Relaxed structures from a DFT study of Ni at the Σ5 (210)[001] symmetric tilt grain boundary in bcc Mo

They can include metastable forms and reference structures, such as a clean host or a free molecule. Learned potentials proposed many of the starting structures, and made any amorphous part.

A periodic cell (145 Mo and 1 Ni atoms), relaxed in r2SCAN with the first 21 atoms held:
146
Lattice="12.6031 0 0 0 7.0453 0 0 0 26.1918" pbc="T T T"
Mo 9.452 1.679 0
Mo 4.401 1.765 0.131
Mo 6.965 1.769 0.29
Mo 2.405 4.184 1.033
Mo 5.536 4.225 1.046
Mo 8.645 4.182 1.039
Mo 11.814 4.15 1.012
Mo 0.781 6.439 1.406
Mo 10.29 6.401 1.434
Mo 7.126 6.347 1.508
Mo 3.927 6.376 1.476
Mo 11.779 6.347 24.684
Mo 2.375 6.376 24.716
Mo 5.52 6.439 24.786
Mo 8.614 6.401 24.758
Mo 0.765 4.225 25.146
Mo 3.897 4.184 25.158
Mo 7.091 4.15 25.18
Mo 10.26 4.182 25.152
Mo 11.94 1.769 25.902
Mo 1.901 1.765 26.061
Mo 11.822 1.42 2.284
Mo 2.43 1.407 2.372
Mo 5.533 1.388 2.488
Mo 8.663 1.392 2.455
Mo 0.813 3.524 3.034
Mo 10.245 3.524 3.047
Mo 3.976 3.534 3.074
Mo 7.097 3.527 3.092
Mo 2.379 5.662 3.709
Mo 5.531 5.655 3.744
Mo 8.687 5.652 3.731
Mo 11.838 5.662 3.669
Mo 0.801 0.69 4.415
Mo 10.27 0.686 4.432
Mo 3.949 0.693 4.453
Mo 7.107 0.692 4.468
Mo 2.375 2.826 5.148
Mo 11.833 2.831 5.136
Mo 5.528 2.837 5.2
Mo 8.685 2.825 5.176
Mo 0.803 4.928 5.824
Mo 10.261 4.927 5.833
Mo 3.952 4.938 5.854
Mo 7.107 4.938 5.866
Mo 2.38 7.043 6.544
Mo 11.834 7.034 6.527
Mo 5.527 7.04 6.588
Mo 8.681 7.04 6.562
Mo 0.798 2.098 7.253
Mo 3.947 2.106 7.278
Mo 7.107 2.106 7.287
Mo 10.262 2.095 7.263
Mo 2.375 4.207 7.939
Mo 5.531 4.216 7.994
Mo 8.688 4.207 7.955
Mo 11.832 4.215 7.963
Mo 0.815 6.349 8.638
Mo 10.241 6.349 8.648
Mo 3.956 6.347 8.682
Mo 7.1 6.348 8.691
Mo 11.83 1.311 9.417
Mo 2.376 1.373 9.383
Mo 5.527 1.368 9.434
Mo 8.678 1.373 9.394
Mo 0.775 3.499 10.019
Mo 10.277 3.496 10.027
Mo 3.933 3.518 10.053
Mo 7.116 3.521 10.062
Ni 11.826 5.642 10.523
Mo 2.304 5.643 10.656
Mo 8.76 5.641 10.675
Mo 5.527 5.621 10.832
Mo 3.973 0.628 11.659
Mo 7.078 0.622 11.669
Mo 0.818 0.681 11.68
Mo 10.236 0.668 11.692
Mo 11.826 2.848 12.042
Mo 2.33 2.87 12.04
Mo 8.715 2.861 12.046
Mo 5.519 2.893 12.075
Mo 0.534 5.306 12.808
Mo 10.557 5.292 12.848
Mo 3 5.353 13.135
Mo 8.086 5.328 13.157
Mo 5.536 5.272 13.391
Mo 7.072 2.843 14.126
Mo 0.809 2.941 14.095
Mo 3.956 2.855 14.122
Mo 10.213 2.924 14.105
Mo 11.815 0.633 14.481
Mo 2.317 0.672 14.513
Mo 8.698 0.672 14.527
Mo 5.505 0.705 14.597
Mo 0.805 5.653 15.372
Mo 10.197 5.652 15.399
Mo 3.943 5.668 15.55
Mo 7.073 5.668 15.557
Mo 2.375 3.531 16.133
Mo 8.635 3.525 16.144
Mo 11.805 3.54 16.114
Mo 5.508 3.528 16.175
Mo 0.776 1.398 16.749
Mo 3.929 1.403 16.813
Mo 7.079 1.4 16.823
Mo 10.228 1.395 16.765
Mo 2.344 6.368 17.509
Mo 8.662 6.362 17.522
Mo 11.804 6.367 17.485
Mo 5.506 6.359 17.555
Mo 0.778 4.232 18.2
Mo 10.228 4.23 18.211
Mo 3.93 4.226 18.266
Mo 7.08 4.222 18.279
Mo 2.35 2.121 18.913
Mo 8.652 2.117 18.926
Mo 11.8 2.122 18.895
Mo 5.503 2.114 18.95
Mo 0.772 0.012 19.597
Mo 10.225 0.01 19.611
Mo 3.925 0.011 19.654
Mo 7.08 0.01 19.672
Mo 2.35 4.952 20.34
Mo 11.801 4.951 20.318
Mo 5.503 4.943 20.373
Mo 8.654 4.946 20.354
Mo 0.771 2.844 20.988
Mo 3.922 2.841 21.049
Mo 10.223 2.842 21.006
Mo 7.074 2.838 21.074
Mo 2.353 0.703 21.74
Mo 11.799 0.703 21.717
Mo 5.502 0.7 21.783
Mo 8.641 0.699 21.759
Mo 0.772 5.661 22.442
Mo 3.925 5.669 22.491
Mo 7.074 5.674 22.523
Mo 10.223 5.663 22.46
Mo 2.329 3.54 23.119
Mo 8.665 3.535 23.14
Mo 11.813 3.534 23.096
Mo 5.492 3.532 23.16
Mo 0.767 1.391 23.706
Mo 10.241 1.4 23.734
Mo 3.871 1.411 23.819
Mo 7.083 1.425 23.914

A periodic cell (145 Mo and 1 Ni atoms), relaxed in r2SCAN with the first 21 atoms held:
146
Lattice="12.6031 0 0 0 7.0453 0 0 0 26.1918" pbc="T T T"
Mo 9.452 1.679 0
Mo 4.401 1.765 0.131
Mo 6.965 1.769 0.29
Mo 2.405 4.184 1.033
Mo 5.536 4.225 1.046
Mo 8.645 4.182 1.039
Mo 11.814 4.15 1.012
Mo 0.781 6.439 1.406
Mo 10.29 6.401 1.434
Mo 7.126 6.347 1.508
Mo 3.927 6.376 1.476
Mo 11.779 6.347 24.684
Mo 2.375 6.376 24.716
Mo 5.52 6.439 24.786
Mo 8.614 6.401 24.758
Mo 0.765 4.225 25.146
Mo 3.897 4.184 25.158
Mo 7.091 4.15 25.18
Mo 10.26 4.182 25.152
Mo 11.94 1.769 25.902
Mo 1.901 1.765 26.061
Mo 11.823 1.42 2.278
Mo 2.429 1.408 2.37
Mo 5.533 1.39 2.487
Mo 8.664 1.396 2.455
Mo 0.815 3.529 3.032
Mo 10.244 3.528 3.045
Mo 3.978 3.537 3.072
Mo 7.097 3.532 3.093
Mo 2.384 5.666 3.703
Mo 5.534 5.658 3.746
Mo 8.686 5.657 3.726
Mo 11.839 5.668 3.666
Mo 0.804 0.696 4.405
Mo 10.268 0.695 4.429
Mo 3.952 0.702 4.455
Mo 7.108 0.699 4.467
Mo 2.38 2.836 5.14
Mo 11.833 2.833 5.113
Mo 5.532 2.84 5.201
Mo 8.681 2.835 5.176
Mo 0.808 4.94 5.819
Mo 3.957 4.945 5.85
Mo 10.259 4.937 5.826
Mo 7.108 4.951 5.866
Mo 2.382 0.006 6.54
Mo 11.834 0.004 6.515
Mo 5.53 0.007 6.59
Mo 8.686 0.005 6.566
Mo 0.805 2.108 7.232
Mo 3.953 2.117 7.276
Mo 7.105 2.121 7.281
Mo 10.258 2.11 7.253
Mo 2.383 4.218 7.932
Mo 11.833 4.214 7.906
Mo 5.529 4.218 7.984
Mo 8.686 4.215 7.954
Mo 0.806 6.357 8.638
Mo 3.967 6.361 8.679
Mo 7.105 6.372 8.689
Mo 10.253 6.359 8.652
Mo 2.387 1.391 9.386
Mo 8.671 1.387 9.433
Mo 11.829 1.391 9.367
Mo 5.538 1.378 9.47
Mo 0.789 3.52 10.009
Mo 10.27 3.52 10.028
Mo 3.94 3.529 10.056
Mo 7.11 3.539 10.053
Mo 11.826 5.668 10.621
Mo 2.366 5.659 10.652
Mo 8.718 5.66 10.694
Mo 5.536 5.636 10.796
Mo 0.82 0.703 11.59
Mo 10.134 0.676 11.638
Mo 4.082 0.643 11.672
Mo 11.824 2.826 12.044
Mo 2.348 2.862 12.05
Ni 7.058 0.562 12.094
Mo 5.52 2.926 12.074
Mo 8.679 2.898 12.06
Mo 0.655 5.27 12.81
Mo 10.691 5.28 12.96
Mo 3.141 5.339 13.096
Mo 8.199 5.315 13.192
Mo 5.638 5.29 13.365
Mo 7.072 2.82 14.132
Mo 0.794 2.885 14.101
Mo 3.974 2.851 14.122
Mo 10.189 2.86 14.117
Mo 2.313 0.641 14.533
Mo 11.823 0.606 14.503
Mo 5.486 0.686 14.602
Mo 8.672 0.661 14.572
Mo 0.788 5.625 15.367
Mo 10.174 5.635 15.461
Mo 3.947 5.651 15.542
Mo 7.075 5.656 15.564
Mo 2.364 3.518 16.129
Mo 11.791 3.518 16.115
Mo 5.509 3.515 16.177
Mo 8.627 3.509 16.159
Mo 0.767 1.377 16.752
Mo 3.918 1.393 16.819
Mo 7.071 1.39 16.838
Mo 10.225 1.383 16.791
Mo 8.652 6.348 17.542
Mo 2.339 6.353 17.515
Mo 11.8 6.35 17.494
Mo 5.497 6.348 17.559
Mo 0.771 4.213 18.201
Mo 10.224 4.213 18.229
Mo 3.922 4.214 18.264
Mo 7.073 4.209 18.288
Mo 2.345 2.112 18.915
Mo 8.647 2.104 18.939
Mo 11.796 2.11 18.903
Mo 5.495 2.104 18.955
Mo 0.77 0 19.601
Mo 10.221 7.044 19.625
Mo 3.919 0.001 19.655
Mo 7.071 7.043 19.681
Mo 2.346 4.942 20.342
Mo 11.798 4.941 20.324
Mo 5.498 4.934 20.378
Mo 8.649 4.934 20.363
Mo 0.768 2.835 20.992
Mo 10.22 2.832 21.017
Mo 3.918 2.832 21.051
Mo 7.069 2.83 21.08
Mo 2.35 0.697 21.741
Mo 11.797 0.695 21.722
Mo 5.497 0.693 21.786
Mo 8.637 0.691 21.766
Mo 0.771 5.656 22.445
Mo 3.921 5.664 22.492
Mo 7.069 5.668 22.528
Mo 10.222 5.657 22.466
Mo 2.327 3.536 23.12
Mo 8.664 3.528 23.147
Mo 11.812 3.529 23.099
Mo 5.489 3.526 23.162
Mo 0.766 1.387 23.708
Mo 10.24 1.396 23.738
Mo 3.869 1.408 23.82
Mo 7.081 1.421 23.916

A slab (146 Mo and 1 Ni atoms), relaxed in r2SCAN with the first 21 atoms held:
147
Lattice="12.6031 0 0 0 7.0453 0 0 0 38.36" pbc="T T F"
Mo 2.376 6.385 17.696
Mo 5.518 6.445 17.735
Mo 8.611 6.407 17.716
Mo 11.773 6.369 17.674
Mo 0.765 4.234 18.107
Mo 3.894 4.19 18.112
Mo 7.087 4.167 18.13
Mo 10.257 4.192 18.113
Mo 11.947 1.785 18.876
Mo 1.913 1.766 19.008
Mo 9.458 1.677 19.153
Mo 4.397 1.759 19.28
Mo 6.964 1.787 19.431
Mo 2.398 4.194 20.187
Mo 5.528 4.236 20.19
Mo 8.638 4.195 20.188
Mo 11.805 4.174 20.171
Mo 0.776 6.447 20.563
Mo 3.915 6.391 20.597
Mo 7.118 6.372 20.633
Mo 10.282 6.41 20.575
Mo 5.481 4.863 6.5
Mo 8.651 4.861 6.497
Mo 0.768 2.693 7.139
Mo 3.972 2.866 7.113
Mo 7.067 2.87 7.06
Mo 10.162 2.868 7.109
Mo 2.329 0.793 7.702
Mo 5.486 0.787 7.721
Mo 8.65 0.786 7.716
Mo 11.809 0.794 7.699
Mo 7.067 5.639 8.32
Mo 3.933 5.657 8.335
Mo 10.203 5.659 8.33
Mo 0.767 5.75 8.42
Mo 2.341 3.553 9.048
Mo 11.796 3.554 9.044
Mo 5.493 3.531 9.12
Mo 8.642 3.53 9.116
Mo 0.767 1.428 9.794
Mo 3.904 1.417 9.778
Mo 7.067 1.398 9.782
Mo 10.232 1.417 9.771
Mo 2.331 6.35 10.459
Mo 8.656 6.35 10.497
Mo 5.479 6.35 10.503
Mo 11.806 6.35 10.455
Mo 0.767 4.24 11.176
Mo 3.912 4.248 11.189
Mo 10.224 4.249 11.18
Mo 7.067 4.251 11.216
Mo 2.347 2.129 11.891
Mo 5.497 2.129 11.915
Mo 8.637 2.128 11.91
Mo 11.792 2.128 11.886
Mo 0.77 0.018 12.575
Mo 3.926 0.021 12.603
Mo 7.065 0.027 12.628
Mo 10.208 0.02 12.59
Mo 2.346 4.964 13.306
Mo 5.496 4.954 13.329
Mo 8.637 4.955 13.322
Mo 11.792 4.964 13.295
Mo 0.768 2.857 13.96
Mo 3.921 2.855 13.999
Mo 7.066 2.85 14.026
Mo 10.214 2.857 13.978
Mo 2.351 0.713 14.714
Mo 5.496 0.711 14.736
Mo 8.633 0.708 14.724
Mo 11.792 0.712 14.699
Mo 0.769 5.675 15.411
Mo 3.923 5.681 15.441
Mo 10.214 5.675 15.427
Mo 7.065 5.685 15.47
Mo 5.485 3.545 16.111
Mo 8.659 3.547 16.103
Mo 2.324 3.555 16.086
Mo 11.808 3.551 16.071
Mo 0.764 1.406 16.666
Mo 10.239 1.411 16.7
Mo 3.874 1.421 16.77
Mo 7.082 1.432 16.865
Mo 11.807 1.437 21.445
Mo 2.417 1.424 21.524
Mo 5.528 1.41 21.63
Mo 8.657 1.417 21.606
Mo 0.802 3.544 22.182
Mo 3.968 3.559 22.213
Mo 7.088 3.551 22.226
Mo 10.235 3.554 22.199
Mo 11.829 5.69 22.837
Mo 2.368 5.684 22.856
Mo 5.522 5.68 22.885
Mo 8.68 5.681 22.874
Mo 0.794 0.714 23.566
Mo 3.939 0.715 23.581
Mo 7.103 0.718 23.604
Mo 10.264 0.712 23.572
Mo 2.368 2.86 24.297
Mo 5.523 2.866 24.334
Mo 8.681 2.863 24.327
Mo 11.828 2.857 24.282
Mo 0.794 4.952 24.962
Mo 3.943 4.968 24.991
Mo 7.103 4.965 24.992
Mo 10.259 4.962 24.986
Mo 2.362 0.031 25.689
Mo 5.523 0.031 25.717
Mo 8.685 0.025 25.711
Mo 11.832 0.032 25.688
Mo 0.795 2.141 26.393
Mo 3.941 2.128 26.397
Mo 7.104 2.137 26.416
Mo 10.259 2.127 26.401
Mo 2.369 4.261 27.1
Mo 5.529 4.257 27.115
Mo 8.677 4.26 27.121
Mo 11.826 4.253 27.099
Mo 0.797 6.355 27.777
Mo 3.96 6.359 27.826
Mo 7.101 6.351 27.821
Mo 10.242 6.357 27.83
Mo 2.385 1.42 28.518
Mo 5.536 1.434 28.532
Mo 8.66 1.43 28.517
Mo 11.823 1.413 28.557
Mo 0.802 3.542 29.202
Mo 3.955 3.536 29.188
Mo 10.247 3.529 29.209
Mo 7.098 3.575 29.24
Mo 11.824 5.631 29.942
Mo 5.527 5.694 29.949
Mo 2.38 5.661 29.968
Mo 8.675 5.694 29.961
Mo 0.875 0.766 30.593
Mo 3.967 0.834 30.604
Mo 7.097 0.797 30.557
Mo 10.176 0.808 30.633
Mo 5.478 2.876 31.204
Mo 8.701 2.863 31.211
Mo 2.37 2.885 31.271
Mo 11.853 2.873 31.334
Mo 3.911 4.895 31.797
Mo 10.285 4.874 31.825
Mo 0.794 4.83 31.885
Ni 11.837 6.965 32.18

A slab (146 Mo and 1 Ni atoms), relaxed in r2SCAN with the first 21 atoms held:
147
Lattice="12.6031 0 0 0 7.0453 0 0 0 38.36" pbc="T T F"
Mo 2.376 6.385 17.696
Mo 5.518 6.445 17.735
Mo 8.611 6.407 17.716
Mo 11.773 6.369 17.674
Mo 0.765 4.234 18.107
Mo 3.894 4.19 18.112
Mo 7.087 4.167 18.13
Mo 10.257 4.192 18.113
Mo 11.947 1.785 18.876
Mo 1.913 1.766 19.008
Mo 9.458 1.677 19.153
Mo 4.397 1.759 19.28
Mo 6.964 1.787 19.431
Mo 2.398 4.194 20.187
Mo 5.528 4.236 20.19
Mo 8.638 4.195 20.188
Mo 11.805 4.174 20.171
Mo 0.776 6.447 20.563
Mo 3.915 6.391 20.597
Mo 7.118 6.372 20.633
Mo 10.282 6.41 20.575
Mo 5.41 4.82 6.486
Mo 8.615 4.866 6.492
Ni 2.401 4.821 6.749
Mo 7.046 2.878 7.044
Mo 0.797 2.773 7.128
Mo 3.972 2.821 7.078
Mo 10.158 2.868 7.111
Mo 2.322 0.749 7.662
Mo 5.517 0.772 7.724
Mo 8.651 0.795 7.706
Mo 11.783 0.759 7.712
Mo 7.078 5.641 8.317
Mo 10.211 5.678 8.328
Mo 0.712 5.742 8.357
Mo 3.976 5.693 8.37
Mo 11.799 3.56 9.034
Mo 2.341 3.529 9.067
Mo 5.493 3.527 9.124
Mo 8.643 3.524 9.111
Mo 0.763 1.423 9.77
Mo 3.903 1.417 9.771
Mo 7.071 1.405 9.782
Mo 10.23 1.417 9.772
Mo 5.497 6.349 10.526
Mo 8.651 6.348 10.485
Mo 11.79 6.348 10.47
Mo 2.329 6.351 10.455
Mo 0.766 4.247 11.161
Mo 3.912 4.251 11.195
Mo 7.067 4.251 11.215
Mo 10.225 4.251 11.178
Mo 2.346 2.127 11.888
Mo 5.496 2.13 11.918
Mo 8.639 2.124 11.913
Mo 11.793 2.13 11.882
Mo 0.772 0.019 12.57
Mo 3.926 0.023 12.601
Mo 7.066 0.026 12.627
Mo 10.213 0.021 12.589
Mo 5.495 4.948 13.337
Mo 2.347 4.961 13.303
Mo 8.639 4.955 13.322
Mo 11.794 4.961 13.3
Mo 0.768 2.858 13.955
Mo 3.92 2.852 14
Mo 7.067 2.851 14.025
Mo 10.215 2.856 13.976
Mo 2.35 0.711 14.713
Mo 5.496 0.709 14.737
Mo 8.632 0.707 14.729
Mo 11.793 0.712 14.696
Mo 0.769 5.675 15.409
Mo 3.922 5.68 15.438
Mo 10.216 5.675 15.425
Mo 7.066 5.684 15.469
Mo 5.486 3.542 16.116
Mo 8.661 3.546 16.104
Mo 11.809 3.548 16.073
Mo 2.324 3.554 16.085
Mo 0.764 1.406 16.665
Mo 10.24 1.411 16.699
Mo 3.875 1.42 16.769
Mo 7.084 1.432 16.862
Mo 11.807 1.435 21.444
Mo 2.418 1.422 21.524
Mo 5.529 1.409 21.633
Mo 8.655 1.414 21.605
Mo 0.802 3.542 22.18
Mo 7.088 3.549 22.226
Mo 3.968 3.556 22.212
Mo 10.234 3.551 22.195
Mo 11.829 5.687 22.836
Mo 2.368 5.682 22.859
Mo 5.521 5.676 22.888
Mo 8.68 5.678 22.877
Mo 0.795 0.711 23.564
Mo 3.939 0.711 23.582
Mo 7.102 0.714 23.604
Mo 10.263 0.709 23.569
Mo 2.37 2.855 24.297
Mo 5.522 2.862 24.341
Mo 8.68 2.858 24.327
Mo 11.828 2.853 24.279
Mo 0.795 4.947 24.959
Mo 3.942 4.963 24.992
Mo 7.101 4.961 24.993
Mo 10.257 4.958 24.981
Mo 2.364 0.028 25.695
Mo 5.521 0.025 25.722
Mo 8.683 0.024 25.715
Mo 11.832 0.028 25.681
Mo 0.797 2.133 26.387
Mo 3.942 2.123 26.401
Mo 7.101 2.131 26.417
Mo 10.257 2.122 26.395
Mo 2.371 4.253 27.1
Mo 5.529 4.253 27.125
Mo 8.672 4.252 27.119
Mo 11.826 4.252 27.092
Mo 0.796 6.346 27.771
Mo 7.101 6.345 27.824
Mo 10.241 6.349 27.822
Mo 3.958 6.35 27.829
Mo 2.376 1.407 28.537
Mo 5.536 1.424 28.535
Mo 8.666 1.423 28.53
Mo 11.822 1.406 28.531
Mo 0.798 3.531 29.183
Mo 3.951 3.525 29.197
Mo 10.248 3.525 29.192
Mo 7.1 3.568 29.246
Mo 2.379 5.655 29.972
Mo 5.527 5.698 29.958
Mo 8.673 5.697 29.954
Mo 11.82 5.653 29.968
Mo 0.798 0.769 30.572
Mo 3.968 0.803 30.61
Mo 7.1 0.766 30.575
Mo 10.231 0.802 30.605
Mo 5.474 2.872 31.193
Mo 8.726 2.871 31.19
Mo 2.352 2.883 31.272
Mo 11.847 2.88 31.269
Mo 3.91 4.891 31.801
Mo 10.29 4.892 31.797
Mo 0.796 4.775 31.854

A slab (145 Mo and 1 Ni atoms), relaxed in r2SCAN with the first 21 atoms held:
146
Lattice="12.6031 0 0 0 7.0453 0 0 0 38.36" pbc="T T F"
Mo 2.376 6.385 17.696
Mo 5.518 6.445 17.735
Mo 8.611 6.407 17.716
Mo 11.773 6.369 17.674
Mo 0.765 4.234 18.107
Mo 3.894 4.19 18.112
Mo 7.087 4.167 18.13
Mo 10.257 4.192 18.113
Mo 11.947 1.785 18.876
Mo 1.913 1.766 19.008
Mo 9.458 1.677 19.153
Mo 4.397 1.759 19.28
Mo 6.964 1.787 19.431
Mo 2.398 4.194 20.187
Mo 5.528 4.236 20.19
Mo 8.638 4.195 20.188
Mo 11.805 4.174 20.171
Mo 0.776 6.447 20.563
Mo 3.915 6.391 20.597
Mo 7.118 6.372 20.633
Mo 10.282 6.41 20.575
Mo 8.562 4.85 6.516
Ni 5.504 4.822 6.755
Mo 3.955 2.761 7.131
Mo 7.096 2.812 7.093
Mo 10.159 2.862 7.112
Mo 0.756 2.704 7.152
Mo 5.471 0.735 7.7
Mo 2.321 0.784 7.708
Mo 8.67 0.809 7.705
Mo 11.802 0.771 7.721
Mo 10.206 5.642 8.322
Mo 0.756 5.746 8.412
Mo 3.872 5.71 8.368
Mo 7.126 5.666 8.367
Mo 2.345 3.547 9.03
Mo 11.797 3.555 9.042
Mo 5.487 3.538 9.078
Mo 8.64 3.529 9.124
Mo 0.771 1.421 9.802
Mo 3.91 1.415 9.786
Mo 7.056 1.407 9.784
Mo 10.231 1.415 9.779
Mo 2.33 6.35 10.463
Mo 5.479 6.346 10.486
Mo 11.801 6.349 10.467
Mo 8.656 6.35 10.489
Mo 0.771 4.24 11.174
Mo 3.915 4.24 11.181
Mo 7.059 4.246 11.213
Mo 10.223 4.246 11.186
Mo 2.346 2.128 11.894
Mo 5.494 2.133 11.903
Mo 8.636 2.125 11.913
Mo 11.791 2.131 11.892
Mo 0.771 0.014 12.583
Mo 3.928 0.015 12.599
Mo 7.064 0.022 12.624
Mo 10.21 0.018 12.595
Mo 2.348 4.964 13.302
Mo 5.495 4.954 13.326
Mo 8.636 4.957 13.319
Mo 11.792 4.962 13.3
Mo 7.065 2.849 14.028
Mo 0.767 2.856 13.962
Mo 3.921 2.852 13.998
Mo 10.213 2.855 13.982
Mo 2.351 0.713 14.715
Mo 5.495 0.711 14.733
Mo 8.631 0.708 14.725
Mo 11.791 0.712 14.698
Mo 0.769 5.673 15.414
Mo 3.923 5.68 15.439
Mo 10.214 5.674 15.43
Mo 7.064 5.686 15.471
Mo 5.486 3.544 16.111
Mo 8.657 3.547 16.1
Mo 11.807 3.548 16.071
Mo 2.325 3.554 16.084
Mo 0.763 1.405 16.669
Mo 10.238 1.41 16.702
Mo 3.875 1.42 16.77
Mo 7.081 1.433 16.866
Mo 11.807 1.435 21.444
Mo 2.418 1.423 21.524
Mo 5.528 1.409 21.633
Mo 8.655 1.415 21.606
Mo 0.802 3.542 22.18
Mo 7.088 3.549 22.226
Mo 3.967 3.557 22.212
Mo 10.234 3.552 22.196
Mo 11.829 5.687 22.835
Mo 2.368 5.682 22.859
Mo 5.521 5.677 22.888
Mo 8.68 5.678 22.877
Mo 0.795 0.711 23.564
Mo 3.939 0.712 23.582
Mo 7.102 0.714 23.604
Mo 10.263 0.71 23.569
Mo 2.369 2.856 24.297
Mo 5.522 2.863 24.341
Mo 8.679 2.859 24.326
Mo 11.828 2.854 24.279
Mo 0.795 4.948 24.959
Mo 3.942 4.964 24.992
Mo 7.101 4.962 24.993
Mo 10.257 4.959 24.981
Mo 2.364 0.029 25.695
Mo 5.521 0.026 25.722
Mo 8.682 0.025 25.715
Mo 11.832 0.029 25.681
Mo 0.796 2.135 26.387
Mo 3.942 2.124 26.401
Mo 7.101 2.132 26.417
Mo 10.257 2.123 26.395
Mo 2.371 4.255 27.1
Mo 5.529 4.255 27.125
Mo 8.672 4.253 27.118
Mo 11.826 4.253 27.092
Mo 0.796 6.348 27.771
Mo 7.101 6.346 27.824
Mo 3.958 6.352 27.829
Mo 10.241 6.351 27.822
Mo 2.376 1.409 28.536
Mo 5.535 1.426 28.535
Mo 8.666 1.425 28.53
Mo 11.822 1.408 28.531
Mo 0.798 3.533 29.183
Mo 3.951 3.527 29.197
Mo 10.248 3.527 29.192
Mo 7.1 3.569 29.246
Mo 2.378 5.656 29.972
Mo 5.527 5.699 29.957
Mo 8.673 5.698 29.953
Mo 11.82 5.655 29.968
Mo 0.797 0.771 30.572
Mo 3.967 0.805 30.61
Mo 7.1 0.767 30.575
Mo 10.231 0.804 30.605
Mo 5.474 2.874 31.192
Mo 8.726 2.873 31.19
Mo 2.351 2.885 31.272
Mo 11.846 2.882 31.269
Mo 3.909 4.893 31.801
Mo 10.29 4.894 31.797
Mo 0.795 4.777 31.854

A slab (145 Mo and 1 Ni atoms), relaxed in r2SCAN with the first 21 atoms held:
146
Lattice="12.6031 0 0 0 7.0453 0 0 0 38.36" pbc="T T F"
Mo 2.376 6.385 17.696
Mo 5.518 6.445 17.735
Mo 8.611 6.407 17.716
Mo 11.773 6.369 17.674
Mo 0.765 4.234 18.107
Mo 3.894 4.19 18.112
Mo 7.087 4.167 18.13
Mo 10.257 4.192 18.113
Mo 11.947 1.785 18.876
Mo 1.913 1.766 19.008
Mo 9.458 1.677 19.153
Mo 4.397 1.759 19.28
Mo 6.964 1.787 19.431
Mo 2.398 4.194 20.187
Mo 5.528 4.236 20.19
Mo 8.638 4.195 20.188
Mo 11.805 4.174 20.171
Mo 0.776 6.447 20.563
Mo 3.915 6.391 20.597
Mo 7.118 6.372 20.633
Mo 10.282 6.41 20.575
Mo 5.482 4.865 6.5
Mo 8.651 4.864 6.497
Mo 0.769 2.695 7.139
Mo 3.973 2.868 7.113
Mo 7.068 2.872 7.06
Mo 10.163 2.87 7.109
Mo 2.329 0.795 7.702
Mo 5.486 0.789 7.721
Mo 8.651 0.788 7.716
Mo 11.81 0.796 7.699
Mo 7.068 5.641 8.32
Mo 3.934 5.659 8.335
Mo 10.203 5.661 8.33
Mo 0.768 5.752 8.42
Mo 2.341 3.555 9.048
Mo 11.797 3.556 9.044
Mo 5.494 3.533 9.12
Mo 8.642 3.532 9.116
Mo 0.768 1.43 9.794
Mo 3.905 1.418 9.778
Mo 7.068 1.4 9.782
Mo 10.232 1.419 9.771
Mo 2.332 6.351 10.459
Mo 5.48 6.352 10.503
Mo 8.656 6.352 10.497
Mo 11.807 6.352 10.455
Mo 0.768 4.242 11.176
Mo 3.912 4.25 11.189
Mo 7.067 4.252 11.216
Mo 10.225 4.251 11.18
Mo 2.347 2.13 11.891
Mo 5.497 2.13 11.915
Mo 8.637 2.13 11.91
Mo 11.792 2.129 11.886
Mo 0.77 0.019 12.575
Mo 3.926 0.023 12.603
Mo 7.066 0.028 12.628
Mo 10.209 0.022 12.59
Mo 2.347 4.965 13.306
Mo 5.496 4.955 13.329
Mo 8.637 4.957 13.322
Mo 11.793 4.965 13.296
Mo 0.768 2.858 13.96
Mo 3.921 2.856 13.999
Mo 7.067 2.852 14.026
Mo 10.214 2.858 13.978
Mo 2.351 0.714 14.714
Mo 5.496 0.712 14.736
Mo 8.633 0.709 14.724
Mo 11.792 0.714 14.699
Mo 0.769 5.676 15.411
Mo 3.923 5.682 15.441
Mo 10.214 5.676 15.427
Mo 7.066 5.686 15.47
Mo 5.486 3.546 16.111
Mo 8.66 3.548 16.102
Mo 2.324 3.556 16.086
Mo 11.808 3.552 16.071
Mo 0.764 1.407 16.666
Mo 10.239 1.412 16.7
Mo 3.874 1.421 16.77
Mo 7.082 1.433 16.865
Mo 11.808 1.434 21.443
Mo 2.418 1.421 21.524
Mo 5.529 1.407 21.633
Mo 8.656 1.413 21.605
Mo 0.803 3.541 22.179
Mo 7.088 3.547 22.227
Mo 3.967 3.556 22.213
Mo 10.235 3.551 22.198
Mo 11.83 5.686 22.836
Mo 2.368 5.681 22.86
Mo 5.522 5.674 22.888
Mo 8.68 5.676 22.876
Mo 0.795 0.712 23.565
Mo 3.94 0.71 23.581
Mo 7.102 0.712 23.607
Mo 10.263 0.708 23.568
Mo 2.369 2.853 24.296
Mo 5.524 2.86 24.341
Mo 8.679 2.856 24.326
Mo 11.829 2.851 24.278
Mo 0.795 4.947 24.958
Mo 3.943 4.963 24.996
Mo 7.102 4.957 24.994
Mo 10.257 4.959 24.985
Mo 2.364 0.024 25.696
Mo 5.523 0.023 25.72
Mo 8.682 0.021 25.713
Mo 11.833 0.024 25.681
Mo 0.797 2.138 26.397
Mo 3.944 2.119 26.397
Mo 7.102 2.132 26.419
Mo 10.256 2.119 26.391
Mo 11.829 4.249 27.093
Mo 2.369 4.251 27.101
Mo 5.528 4.251 27.129
Mo 8.674 4.25 27.122
Mo 0.797 6.347 27.772
Mo 7.101 6.343 27.82
Mo 3.965 6.353 27.831
Mo 10.235 6.351 27.823
Mo 2.37 1.413 28.53
Mo 5.537 1.415 28.536
Mo 8.666 1.415 28.531
Mo 11.829 1.412 28.525
Mo 0.799 3.549 29.217
Mo 3.946 3.524 29.189
Mo 10.254 3.523 29.184
Mo 7.1 3.567 29.257
Mo 2.404 5.685 29.937
Mo 11.795 5.684 29.933
Mo 5.521 5.67 29.984
Mo 8.679 5.668 29.98
Mo 0.797 0.726 30.582
Mo 3.974 0.819 30.619
Mo 7.1 0.752 30.561
Mo 10.226 0.818 30.614
Mo 2.365 2.822 31.231
Mo 11.834 2.818 31.229
Mo 5.465 2.864 31.203
Mo 8.735 2.863 31.2
Ni 0.796 4.805 31.614
Mo 3.836 4.855 31.786
Mo 10.365 4.856 31.781
